Relaxed structures from a DFT study of Mn at the coincidence interface of Rh(111) with O-terminated α-quartz SiO2(0001)

They can include metastable forms and reference structures, such as a clean host or a free molecule. Learned potentials proposed many of the starting structures, and made any amorphous part.

A periodic cell (O48Rh92Si20), relaxed in r2SCAN with the first 25 atoms held:
160
Lattice="9.4058 2.3273 0 -6.7184 6.982 0 1.2485 0.1723 25.9086" pbc="T T T"
Si 6.759 2.801 22.11
Si -1.368 5.138 22.058
Si 3.538 5.823 22.062
Si 2.086 1.313 22.208
O 3.373 4.377 22.746
O -1.417 3.805 22.944
O 6.399 4.162 22.872
O -1.533 6.417 23.088
O -4.511 6.906 23.083
O 6.554 1.607 23.213
O 1.36 2.375 23.244
O 3.611 6.901 23.314
Rh -2.983 6.443 24.559
Rh 3.714 4.147 24.734
Rh -0.254 1.803 24.829
Rh 5.121 1.808 24.815
Rh 1.062 4.144 24.845
Rh 6.403 4.155 24.824
Rh -0.327 6.392 24.82
Rh 5.032 6.444 24.834
Rh 1.053 8.769 24.837
Rh 3.719 8.832 24.817
Rh 2.431 1.874 24.937
Rh -1.655 4.065 24.865
Rh 2.333 6.461 24.858
Rh 2.518 0.868 1.041
Rh 3.835 3.201 1.036
Rh 6.529 3.211 1.038
Rh -0.207 5.516 1.029
Rh 5.152 5.527 1.046
Rh 1.164 7.864 1.046
Rh -0.182 0.853 1.104
Rh -1.552 3.201 1.105
Rh 1.168 3.206 1.11
Rh -2.91 5.522 1.052
Rh 2.49 5.519 1.111
Rh -1.535 7.836 1.116
Rh 3.855 7.856 1.06
Rh 7.878 2.398 3.241
Rh -4.215 4.743 3.239
Rh -0.18 2.405 3.267
Rh 2.51 2.401 3.253
Rh 5.199 2.399 3.273
Rh -1.534 4.724 3.276
Rh 1.162 4.738 3.263
Rh 3.851 4.726 3.255
Rh 6.541 4.724 3.263
Rh -0.185 7.05 3.251
Rh -5.554 7.055 3.251
Rh -2.859 7.055 3.282
Rh 2.504 7.054 3.286
Rh 1.174 1.625 5.457
Rh 3.857 1.629 5.466
Rh 6.544 1.631 5.457
Rh -2.871 3.952 5.458
Rh -0.176 3.955 5.454
Rh 2.515 3.952 5.455
Rh 5.2 3.955 5.451
Rh 7.893 3.953 5.457
Rh -4.205 6.285 5.464
Rh -1.514 6.277 5.463
Rh 1.179 6.287 5.456
Rh 3.857 6.281 5.459
Rh 2.519 8.609 5.46
Rh -0.165 0.851 7.649
Rh 1.17 3.189 7.646
Rh -0.151 5.522 7.627
Rh 5.21 5.511 7.631
Rh 1.187 7.838 7.649
Rh 2.516 0.855 7.659
Rh -1.497 3.175 7.664
Rh 3.859 3.18 7.667
Rh 6.559 3.177 7.655
Rh -2.841 5.504 7.658
Rh 2.527 5.504 7.676
Rh -1.504 7.839 7.663
Rh 3.866 7.84 7.672
Rh 5.234 2.419 9.816
Rh -1.488 4.714 9.843
Rh 1.225 4.714 9.837
Rh 3.874 4.728 9.84
Rh 6.581 4.723 9.812
Rh -0.137 7.049 9.835
Rh -2.841 7.052 9.816
Rh 5.227 7.065 9.809
Rh -0.146 2.4 9.855
Rh 2.536 2.405 9.859
Rh 7.918 2.389 9.875
Rh -5.522 7.042 9.875
Rh 2.557 7.052 9.904
Rh 3.886 1.642 11.921
Rh -2.797 3.958 11.939
Rh 5.251 3.951 11.94
Rh 1.225 1.631 11.974
Rh 6.561 1.628 11.997
Rh -0.128 3.946 11.989
Rh 7.927 3.973 12.017
Rh -1.512 6.265 11.953
Rh 1.202 6.287 11.962
Rh 3.933 6.304 12.013
Rh 2.551 8.626 12.04
Rh -4.182 6.292 12.074
Rh 2.63 3.898 12.362
O 1.05 4.902 13.526
O 5.456 5.865 13.602
O 4.774 1.511 13.751
O 8.019 4.135 13.974
O 2.683 8.804 13.978
O 3.477 3.754 14.174
O -3.865 6.115 14.188
Rh -1.878 6.63 14.393
O 0.047 7.072 14.62
Si 8.932 3.112 14.833
Si 5.702 6.923 14.806
Si 4.253 2.581 14.922
Si 0.966 5.797 14.927
O -2.114 4.75 15.337
O 0.829 1.598 15.406
O 2.443 6.214 15.384
O 5.562 3.112 15.689
O 3.401 1.647 15.942
O 8.124 2.595 16.143
O 0.355 4.84 16.095
O 4.908 6.437 16.108
Si 1.923 1.434 16.576
Si 3.423 6.069 16.647
Si -1.126 4.649 16.682
Si 6.648 2.583 16.766
O -4.912 6.95 17.249
O -1.3 3.196 17.314
O 3.341 4.595 17.297
O -0.464 8.088 17.255
O 1.758 2.526 17.755
O -1.494 5.792 17.767
O 3.05 7.134 17.797
O 6.587 3.544 18.062
Si 2.533 3.764 18.439
Si 3.719 8.465 18.417
Si -0.969 7.171 18.469
Si 7.282 4.897 18.564
O 6.145 5.947 18.979
O 9.243 2.343 19.072
O 1.406 4.662 19.147
O -2.182 7.867 19.276
O 0.262 6.943 19.489
O 3.585 3.294 19.564
O 4.762 8.075 19.579
O -1.12 2.311 19.808
Si 5.681 6.907 20.185
Si 4.359 2.109 20.333
Si 9.087 3.331 20.338
Si 1.051 5.769 20.263
O 5.808 2.609 20.817
O 1.158 1.324 20.885
O -2.458 5.278 20.887
O 2.372 6.286 21.027
O 4.912 5.994 21.249
O 0.094 5.159 21.391
O 8.279 2.675 21.567
O 3.56 1.644 21.657

A slab (MnO48Rh91Si20, net moment 3.3 μB), relaxed in r2SCAN with the first 25 atoms held:
160
Lattice="9.4058 2.3273 0 -6.7184 6.982 0 0 0 39.36" pbc="T T F"
Si 6.759 2.801 15.211
Si -1.368 5.138 15.159
Si 3.538 5.823 15.162
Si 2.086 1.313 15.308
O 3.373 4.377 15.846
O -1.417 3.805 16.044
O 6.399 4.162 15.973
O -1.533 6.417 16.189
O -4.511 6.906 16.183
O 1.36 2.375 16.344
O -0.164 8.589 16.314
O 3.611 6.901 16.414
Rh -2.983 6.443 17.659
Rh 3.714 4.147 17.835
Rh -0.254 1.803 17.93
Rh 5.121 1.808 17.916
Rh 1.062 4.144 17.946
Rh 6.403 4.155 17.924
Rh -0.327 6.392 17.92
Rh 5.032 6.444 17.935
Rh -5.687 6.505 17.917
Rh 1.053 8.769 17.938
Rh 2.431 1.874 18.037
Rh -1.655 4.065 17.965
Rh 2.333 6.461 17.959
O -1.007 1.522 6.525
O 3.759 2.568 6.522
O -4.148 4.896 6.54
O 0.38 6.108 6.5
O 3.198 3.74 7.469
O -4.702 6.044 7.519
O -0.065 7.27 7.523
O -1.517 2.644 7.56
Si 0.859 6.036 8.043
Si -0.591 1.414 8.086
Si 4.126 2.56 8.099
Si -3.802 4.829 8.119
O 2.368 6.277 8.491
O 0.896 1.687 8.586
O 5.584 2.907 8.636
O -2.351 5.136 8.695
O 3.456 1.51 9.122
O 8.156 2.642 9.066
O 0.23 5.002 9.106
O 4.897 6.104 9.116
Si 1.97 1.363 9.743
Si 6.691 2.545 9.748
Si 3.394 5.96 9.691
Si -1.22 4.814 9.791
O 3.217 4.478 10.315
O -4.935 6.85 10.319
O -0.268 8.047 10.334
O -1.295 3.298 10.352
O 3.126 7.009 10.893
O 1.786 2.4 10.976
O 6.607 3.58 10.986
O -1.407 5.823 11.042
Si -5.677 6.042 11.511
Si -2.098 2.58 11.568
Si 2.478 3.737 11.56
Si -0.884 7.244 11.598
O -3.243 3.576 12.082
O 1.358 4.684 12.22
O 2.532 9.227 12.166
O -2.122 8.009 12.3
O 3.555 3.382 12.709
O -4.617 5.714 12.672
O 0.301 7.034 12.678
O -1.087 2.245 12.791
Si -3.703 4.544 13.283
Si -0.312 0.957 13.398
Si 4.353 2.175 13.425
Si 1.047 5.782 13.368
O 5.796 2.666 13.923
O 1.147 1.295 13.987
O -2.452 5.268 13.986
O 2.384 6.27 14.119
O 4.922 5.985 14.36
O 0.097 5.159 14.496
O 8.267 2.674 14.641
O 3.553 1.639 14.726
Rh 5.075 3.373 20.045
Rh 7.771 3.384 20.046
Rh 1.03 5.691 20.044
Rh 1.055 1.029 20.12
Rh 3.757 1.041 20.055
Rh -3.014 3.375 20.058
Rh -0.313 3.374 20.12
Rh 2.403 3.379 20.121
Rh -4.315 5.702 20.071
Rh -1.672 5.696 20.059
Rh 3.727 5.691 20.123
Rh -0.296 8.009 20.128
Rh 2.404 8.039 20.059
Rh -1.639 2.574 22.281
Rh 1.046 2.578 22.293
Rh 3.738 2.573 22.259
Rh 6.424 2.577 22.284
Rh 9.104 2.572 22.258
Rh -2.987 4.918 22.252
Rh -0.306 4.899 22.293
Rh 2.388 4.909 22.281
Rh 5.078 4.902 22.266
Rh -4.327 7.229 22.268
Rh -1.629 7.233 22.293
Rh 1.042 7.225 22.274
Rh 3.732 7.228 22.295
Rh -0.3 1.798 24.475
Rh 2.399 1.797 24.477
Rh 5.077 1.799 24.485
Rh -1.649 4.133 24.474
Rh 1.047 4.129 24.481
Rh 3.737 4.122 24.465
Rh 6.417 4.129 24.466
Rh -5.67 6.455 24.47
Rh -2.985 6.455 24.471
Rh -0.298 6.455 24.484
Rh 2.391 6.459 24.474
Rh 5.077 6.454 24.472
Rh 1.043 8.783 24.475
Rh 1.044 1.034 26.669
Rh 3.736 1.026 26.684
Rh -2.986 3.349 26.664
Rh -0.295 3.35 26.687
Rh 2.381 3.363 26.663
Rh 5.074 3.351 26.678
Rh 7.77 3.358 26.666
Rh -4.328 5.682 26.679
Rh -1.636 5.67 26.672
Rh 1.047 5.692 26.676
Rh 3.736 5.682 26.683
Rh -0.297 8.013 26.702
Rh 2.396 8.018 26.667
Rh 9.099 2.584 28.849
Rh 2.39 4.908 28.844
Rh -1.643 2.59 28.854
Rh 1.057 2.578 28.86
Rh 3.746 2.574 28.874
Rh 6.407 2.578 28.88
Rh -2.981 4.912 28.853
Rh -0.294 4.916 28.861
Rh 5.081 4.897 28.857
Rh -4.314 7.244 28.859
Rh -1.643 7.244 28.896
Rh 1.037 7.246 28.863
Rh 3.736 7.239 28.851
Rh -0.313 1.807 31.009
Rh 2.369 1.801 31.015
Rh -1.631 4.146 31.023
Rh 1.067 4.113 31.012
Rh 3.729 4.162 31.001
Rh 6.435 4.167 31.006
Rh -3.096 6.404 31.031
Rh -0.196 6.408 31.034
Rh 5.066 6.437 31.014
Rh -5.684 6.468 31.01
Rh 2.395 6.471 31.012
Rh 1.063 8.787 31.017
Mn 5.073 1.875 31.145
Rh -1.655 7.049 32.862

A slab (MnO48Rh91Si20, net moment 0.2 μB), relaxed in r2SCAN with the first 25 atoms held:
160
Lattice="9.4058 2.3273 0 -6.7184 6.982 0 0 0 39.36" pbc="T T F"
Si 6.759 2.801 15.211
Si -1.368 5.138 15.159
Si 3.538 5.823 15.162
Si 2.086 1.313 15.308
O 3.373 4.377 15.846
O -1.417 3.805 16.044
O 6.399 4.162 15.973
O -1.533 6.417 16.189
O -4.511 6.906 16.183
O 1.36 2.375 16.344
O -0.164 8.589 16.314
O 3.611 6.901 16.414
Rh -2.983 6.443 17.659
Rh 3.714 4.147 17.835
Rh -0.254 1.803 17.93
Rh 5.121 1.808 17.916
Rh 1.062 4.144 17.946
Rh 6.403 4.155 17.924
Rh -0.327 6.392 17.92
Rh 5.032 6.444 17.935
Rh -5.687 6.505 17.917
Rh 1.053 8.769 17.938
Rh 2.431 1.874 18.037
Rh -1.655 4.065 17.965
Rh 2.333 6.461 17.959
O -1.006 1.521 6.524
O 3.76 2.567 6.522
O -4.149 4.896 6.54
O 0.379 6.108 6.5
O 3.199 3.739 7.469
O -4.702 6.044 7.519
O -0.067 7.269 7.524
O -1.517 2.643 7.559
Si 0.858 6.035 8.043
Si -0.591 1.413 8.086
Si 4.126 2.56 8.099
Si -3.802 4.829 8.119
O 2.367 6.277 8.491
O 0.896 1.686 8.586
O 5.585 2.907 8.636
O -2.352 5.135 8.695
O 3.456 1.51 9.122
O 8.156 2.641 9.066
O 0.229 5.002 9.106
O 4.897 6.104 9.116
Si 1.97 1.363 9.743
Si 6.691 2.544 9.748
Si 3.394 5.959 9.691
Si -1.22 4.814 9.791
O 3.216 4.478 10.315
O -4.935 6.85 10.319
O -0.268 8.047 10.334
O -1.295 3.297 10.352
O 3.126 7.009 10.893
O 1.786 2.4 10.976
O 6.607 3.579 10.986
O -1.407 5.822 11.042
Si -5.677 6.042 11.511
Si -2.098 2.58 11.568
Si 2.478 3.736 11.56
Si -0.884 7.244 11.598
O -3.244 3.576 12.082
O 1.358 4.684 12.221
O 2.532 9.227 12.166
O -2.123 8.009 12.3
O 3.555 3.381 12.708
O -4.617 5.714 12.672
O 0.301 7.034 12.678
O -1.087 2.245 12.791
Si -3.703 4.544 13.283
Si -0.312 0.957 13.398
Si 4.353 2.175 13.425
Si 1.047 5.782 13.368
O 5.796 2.666 13.923
O 1.147 1.295 13.987
O -2.452 5.267 13.986
O 2.384 6.27 14.118
O 4.922 5.985 14.36
O 0.097 5.159 14.496
O 8.267 2.674 14.641
O 3.553 1.639 14.726
Rh 5.075 3.373 20.045
Rh 7.77 3.383 20.047
Rh 1.03 5.691 20.043
Rh 1.056 1.028 20.119
Rh 3.757 1.04 20.054
Rh -3.015 3.374 20.058
Rh -0.313 3.373 20.117
Rh 2.404 3.379 20.122
Rh -4.315 5.702 20.071
Rh -1.672 5.696 20.06
Rh 3.727 5.69 20.123
Rh -0.295 8.009 20.127
Rh 2.404 8.038 20.059
Rh -1.639 2.572 22.277
Rh 1.046 2.578 22.29
Rh 3.737 2.573 22.26
Rh 6.426 2.576 22.284
Rh 9.105 2.571 22.258
Rh -2.987 4.916 22.253
Rh -0.308 4.899 22.29
Rh 2.388 4.91 22.283
Rh 5.078 4.901 22.267
Rh -4.327 7.228 22.269
Rh -1.629 7.231 22.294
Rh 1.042 7.225 22.275
Rh 3.733 7.228 22.298
Rh -0.297 1.801 24.477
Rh 2.397 1.798 24.477
Rh 5.077 1.799 24.478
Rh -1.649 4.13 24.472
Rh 1.045 4.13 24.478
Rh 3.736 4.122 24.466
Rh 6.419 4.13 24.469
Rh -5.671 6.454 24.474
Rh -2.985 6.453 24.47
Rh -0.298 6.453 24.483
Rh 2.392 6.457 24.477
Rh 5.077 6.454 24.475
Rh 1.044 8.784 24.475
Rh 1.043 1.033 26.67
Rh 3.733 1.025 26.676
Rh -2.982 3.35 26.666
Rh -0.297 3.349 26.682
Rh 2.383 3.361 26.671
Rh 5.074 3.353 26.674
Rh 7.767 3.354 26.673
Rh -4.329 5.679 26.68
Rh -1.635 5.679 26.681
Rh 1.047 5.687 26.676
Rh 3.735 5.681 26.686
Rh -0.295 8.012 26.693
Rh 2.397 8.015 26.671
Rh -1.642 2.585 28.87
Rh 1.054 2.576 28.869
Rh 3.732 2.574 28.852
Rh 6.422 2.58 28.86
Rh 9.105 2.578 28.864
Rh -2.979 4.905 28.851
Rh -0.299 4.906 28.858
Rh 2.391 4.907 28.857
Rh 5.081 4.904 28.858
Rh -4.326 7.235 28.853
Rh -1.641 7.233 28.873
Rh 1.047 7.238 28.855
Rh 3.736 7.235 28.862
Rh -0.296 1.803 31.016
Rh 2.386 1.8 31.022
Rh 5.073 1.862 31.032
Rh -1.639 4.132 31.025
Rh 1.048 4.127 31.015
Rh 3.729 4.131 31.012
Rh 6.424 4.134 31.017
Rh -3.033 6.426 31.031
Rh -0.243 6.43 31.033
Rh -5.677 6.458 31.014
Rh 2.395 6.462 31.013
Rh 5.077 6.452 31.013
Rh 1.045 8.789 31.024
Mn -1.637 7.232 32.946

A slab (MnO48Rh91Si20), relaxed in r2SCAN with the first 25 atoms held:
160
Lattice="9.4058 2.3273 0 -6.7184 6.982 0 0 0 39.36" pbc="T T F"
Si 6.759 2.801 15.211
Si -1.368 5.138 15.159
Si 3.538 5.823 15.162
Si 2.086 1.313 15.308
O 3.373 4.377 15.846
O -1.417 3.805 16.044
O 6.399 4.162 15.973
O -1.533 6.417 16.189
O -4.511 6.906 16.183
O 1.36 2.375 16.344
O -0.164 8.589 16.314
O 3.611 6.901 16.414
Rh -2.983 6.443 17.659
Rh 3.714 4.147 17.835
Rh -0.254 1.803 17.93
Rh 5.121 1.808 17.916
Rh 1.062 4.144 17.946
Rh 6.403 4.155 17.924
Rh -0.327 6.392 17.92
Rh 5.032 6.444 17.935
Rh -5.687 6.505 17.917
Rh 1.053 8.769 17.938
Rh 2.431 1.874 18.037
Rh -1.655 4.065 17.965
Rh 2.333 6.461 17.959
O -1.007 1.522 6.524
O 3.76 2.568 6.521
O -4.148 4.897 6.539
O 0.379 6.11 6.5
O 3.197 3.739 7.469
O -4.702 6.045 7.52
O -0.066 7.27 7.525
O -1.518 2.643 7.559
Si 0.858 6.036 8.043
Si -0.591 1.413 8.085
Si 4.125 2.559 8.098
Si -3.802 4.829 8.119
O 2.368 6.277 8.491
O 0.895 1.686 8.586
O 5.583 2.907 8.636
O -2.351 5.136 8.695
O 3.455 1.509 9.121
O 8.155 2.641 9.065
O 0.23 5.002 9.105
O 4.897 6.104 9.115
Si 1.969 1.363 9.742
Si 6.69 2.545 9.747
Si 3.394 5.96 9.691
Si -1.22 4.814 9.791
O 3.216 4.478 10.315
O -4.936 6.85 10.318
O -0.269 8.047 10.334
O -1.295 3.298 10.351
O 3.126 7.009 10.893
O 1.787 2.4 10.975
O 6.607 3.579 10.985
O -1.407 5.822 11.042
Si -5.677 6.042 11.511
Si -2.097 2.58 11.568
Si 2.479 3.736 11.56
Si -0.884 7.244 11.598
O -3.243 3.576 12.082
O 1.358 4.684 12.221
O 2.532 9.227 12.166
O -2.122 8.009 12.3
O 3.555 3.381 12.708
O -4.617 5.714 12.672
O 0.302 7.034 12.677
O -1.086 2.245 12.79
Si -3.703 4.544 13.283
Si -0.312 0.957 13.398
Si 4.353 2.175 13.425
Si 1.047 5.782 13.368
O 5.796 2.666 13.923
O 1.147 1.295 13.987
O -2.452 5.267 13.986
O 2.384 6.27 14.118
O 4.922 5.985 14.36
O 0.097 5.159 14.496
O 8.267 2.674 14.641
O 3.553 1.639 14.726
Rh 5.075 3.372 20.044
Rh 7.771 3.383 20.047
Rh 1.031 5.691 20.043
Rh 1.056 1.028 20.119
Rh 3.757 1.04 20.055
Rh -3.014 3.374 20.059
Rh -0.311 3.373 20.117
Rh 2.405 3.379 20.121
Rh -4.315 5.702 20.069
Rh -1.672 5.695 20.061
Rh 3.727 5.69 20.123
Rh -0.295 8.008 20.127
Rh 2.404 8.039 20.059
Rh -1.639 2.572 22.276
Rh 1.047 2.578 22.29
Rh 3.738 2.574 22.261
Rh 6.426 2.576 22.284
Rh 9.106 2.571 22.258
Rh -2.987 4.916 22.253
Rh -0.309 4.899 22.289
Rh 2.388 4.909 22.283
Rh 5.079 4.901 22.267
Rh -4.326 7.228 22.269
Rh -1.628 7.232 22.294
Rh 1.043 7.224 22.275
Rh 3.734 7.227 22.297
Rh -0.294 1.798 24.473
Rh 2.396 1.798 24.476
Rh 5.076 1.798 24.478
Rh -1.647 4.128 24.473
Rh 1.047 4.13 24.477
Rh 3.735 4.122 24.466
Rh 6.418 4.128 24.469
Rh -5.671 6.456 24.473
Rh -2.986 6.454 24.471
Rh -0.297 6.453 24.483
Rh 2.393 6.458 24.477
Rh 5.076 6.456 24.475
Rh 1.046 8.783 24.474
Rh 1.047 1.032 26.674
Rh 3.736 1.024 26.68
Rh -2.984 3.347 26.659
Rh -0.305 3.36 26.674
Rh 2.387 3.359 26.675
Rh 5.077 3.354 26.673
Rh 7.773 3.356 26.666
Rh -4.331 5.676 26.68
Rh -1.637 5.681 26.679
Rh 1.046 5.686 26.677
Rh 3.735 5.679 26.688
Rh -0.293 8.012 26.691
Rh 2.394 8.012 26.677
Rh 1.044 2.582 28.848
Rh -2.984 4.9 28.846
Rh -1.642 2.579 28.862
Rh 3.734 2.575 28.859
Rh 6.426 2.584 28.852
Rh 9.114 2.578 28.86
Rh -0.296 4.91 28.867
Rh 2.394 4.903 28.862
Rh 5.077 4.902 28.865
Rh -4.324 7.234 28.859
Rh -1.643 7.235 28.864
Rh 1.046 7.232 28.863
Rh 3.736 7.238 28.867
Rh -0.297 1.803 31.009
Rh 2.351 1.822 31.036
Rh 5.114 1.827 31.037
Rh -1.643 4.129 31.012
Rh 1.044 4.134 31.011
Rh 3.73 4.125 31.029
Rh 6.423 4.133 31.013
Rh -2.981 6.416 31.038
Rh -5.669 6.454 31.028
Rh -0.297 6.46 31.03
Rh 2.389 6.459 31.012
Rh 5.077 6.453 31.012
Rh 1.051 8.787 31.011
Mn 3.734 1.033 32.974

A slab (MnO48Rh91Si20, net moment 4.3 μB), relaxed in r2SCAN with the first 25 atoms held:
160
Lattice="9.4058 2.3273 0 -6.7184 6.982 0 0 0 39.36" pbc="T T F"
Si 6.759 2.801 15.211
Si -1.368 5.138 15.159
Si 3.538 5.823 15.162
Si 2.086 1.313 15.308
O 3.373 4.377 15.846
O -1.417 3.805 16.044
O 6.399 4.162 15.973
O -1.533 6.417 16.189
O -4.511 6.906 16.183
O 1.36 2.375 16.344
O -0.164 8.589 16.314
O 3.611 6.901 16.414
Rh -2.983 6.443 17.659
Rh 3.714 4.147 17.835
Rh -0.254 1.803 17.93
Rh 5.121 1.808 17.916
Rh 1.062 4.144 17.946
Rh 6.403 4.155 17.924
Rh -0.327 6.392 17.92
Rh 5.032 6.444 17.935
Rh -5.687 6.505 17.917
Rh 1.053 8.769 17.938
Rh 2.431 1.874 18.037
Rh -1.655 4.065 17.965
Rh 2.333 6.461 17.959
O -1.01 1.526 6.525
O 3.76 2.568 6.521
O -4.145 4.894 6.539
O 0.379 6.107 6.5
O 3.199 3.74 7.468
O -4.7 6.043 7.516
O -0.066 7.269 7.523
O -1.519 2.646 7.563
Si 0.858 6.035 8.043
Si -0.592 1.415 8.086
Si 4.125 2.561 8.098
Si -3.801 4.829 8.12
O 2.367 6.277 8.492
O 0.896 1.686 8.584
O 5.584 2.907 8.635
O -2.353 5.138 8.7
O 3.455 1.511 9.121
O 8.156 2.642 9.065
O 0.229 5.001 9.105
O 4.897 6.104 9.116
Si 1.969 1.364 9.742
Si 6.69 2.544 9.747
Si 3.394 5.96 9.692
Si -1.22 4.814 9.793
O 3.217 4.478 10.316
O -4.936 6.851 10.318
O -0.268 8.047 10.333
O -1.295 3.297 10.352
O 3.126 7.01 10.893
O 1.785 2.401 10.974
O 6.607 3.579 10.986
O -1.404 5.822 11.045
Si -5.677 6.042 11.511
Si -2.098 2.579 11.568
Si 2.478 3.737 11.56
Si -0.883 7.244 11.599
O -3.244 3.576 12.082
O 1.358 4.685 12.22
O 2.533 9.228 12.166
O -2.122 8.009 12.3
O 3.554 3.38 12.708
O -4.616 5.714 12.671
O 0.303 7.036 12.678
O -1.088 2.245 12.791
Si -3.703 4.544 13.283
Si -0.313 0.957 13.398
Si 4.353 2.175 13.425
Si 1.047 5.783 13.367
O 5.796 2.666 13.923
O 1.147 1.296 13.987
O -2.453 5.267 13.987
O 2.383 6.27 14.119
O 4.921 5.985 14.359
O 0.096 5.159 14.495
O 8.267 2.673 14.641
O 3.553 1.639 14.726
Rh 5.075 3.372 20.045
Rh 7.77 3.383 20.047
Rh 1.03 5.692 20.042
Rh 1.056 1.027 20.119
Rh 3.757 1.039 20.053
Rh -3.014 3.373 20.057
Rh -0.314 3.374 20.118
Rh 2.403 3.378 20.122
Rh -4.313 5.701 20.072
Rh -1.671 5.695 20.064
Rh 3.727 5.69 20.123
Rh -0.296 8.008 20.129
Rh 2.403 8.038 20.058
Rh -1.64 2.572 22.276
Rh 1.047 2.577 22.289
Rh 3.738 2.573 22.26
Rh 6.425 2.577 22.284
Rh 9.105 2.571 22.256
Rh -2.988 4.917 22.257
Rh -0.308 4.898 22.294
Rh 2.388 4.909 22.282
Rh 5.078 4.901 22.266
Rh -4.326 7.229 22.268
Rh -1.627 7.231 22.297
Rh 1.043 7.223 22.274
Rh 3.731 7.228 22.295
Rh -0.295 1.8 24.47
Rh 2.397 1.799 24.476
Rh 5.078 1.8 24.479
Rh -1.653 4.128 24.476
Rh 1.045 4.129 24.475
Rh 3.736 4.122 24.471
Rh 6.418 4.128 24.465
Rh -5.671 6.454 24.47
Rh -2.984 6.46 24.477
Rh -0.295 6.452 24.489
Rh 2.393 6.458 24.474
Rh 5.076 6.455 24.472
Rh 1.045 8.786 24.474
Rh 1.044 1.031 26.669
Rh 3.732 1.018 26.667
Rh -0.289 3.349 26.682
Rh -2.976 3.355 26.652
Rh 2.386 3.362 26.673
Rh 5.074 3.355 26.677
Rh 7.767 3.359 26.672
Rh -4.333 5.675 26.68
Rh -1.635 5.678 26.688
Rh 1.041 5.69 26.665
Rh 3.735 5.678 26.689
Rh -0.294 8.019 26.698
Rh 2.396 8.012 26.669
Rh -2.983 4.908 28.849
Rh -1.644 2.59 28.853
Rh 1.065 2.58 28.861
Rh 3.733 2.589 28.878
Rh 6.409 2.586 28.869
Rh 9.103 2.577 28.852
Rh -0.298 4.909 28.86
Rh 2.403 4.9 28.868
Rh 5.067 4.895 28.87
Rh -4.316 7.233 28.853
Rh -1.64 7.234 28.862
Rh 1.043 7.23 28.855
Rh 3.734 7.224 28.858
Rh -0.293 1.805 31.011
Rh 2.362 1.801 31.01
Rh 5.079 1.877 31.029
Rh -1.658 4.124 31.02
Rh 1.032 4.115 31.009
Rh 6.438 4.124 31.01
Rh -3.051 6.426 31.038
Rh -0.203 6.408 31.048
Rh -5.677 6.451 31.013
Rh 2.406 6.481 31.009
Rh 5.079 6.463 31.006
Rh 1.051 8.793 31.021
Mn 3.72 4.138 31.169
Rh -1.634 7.227 32.874
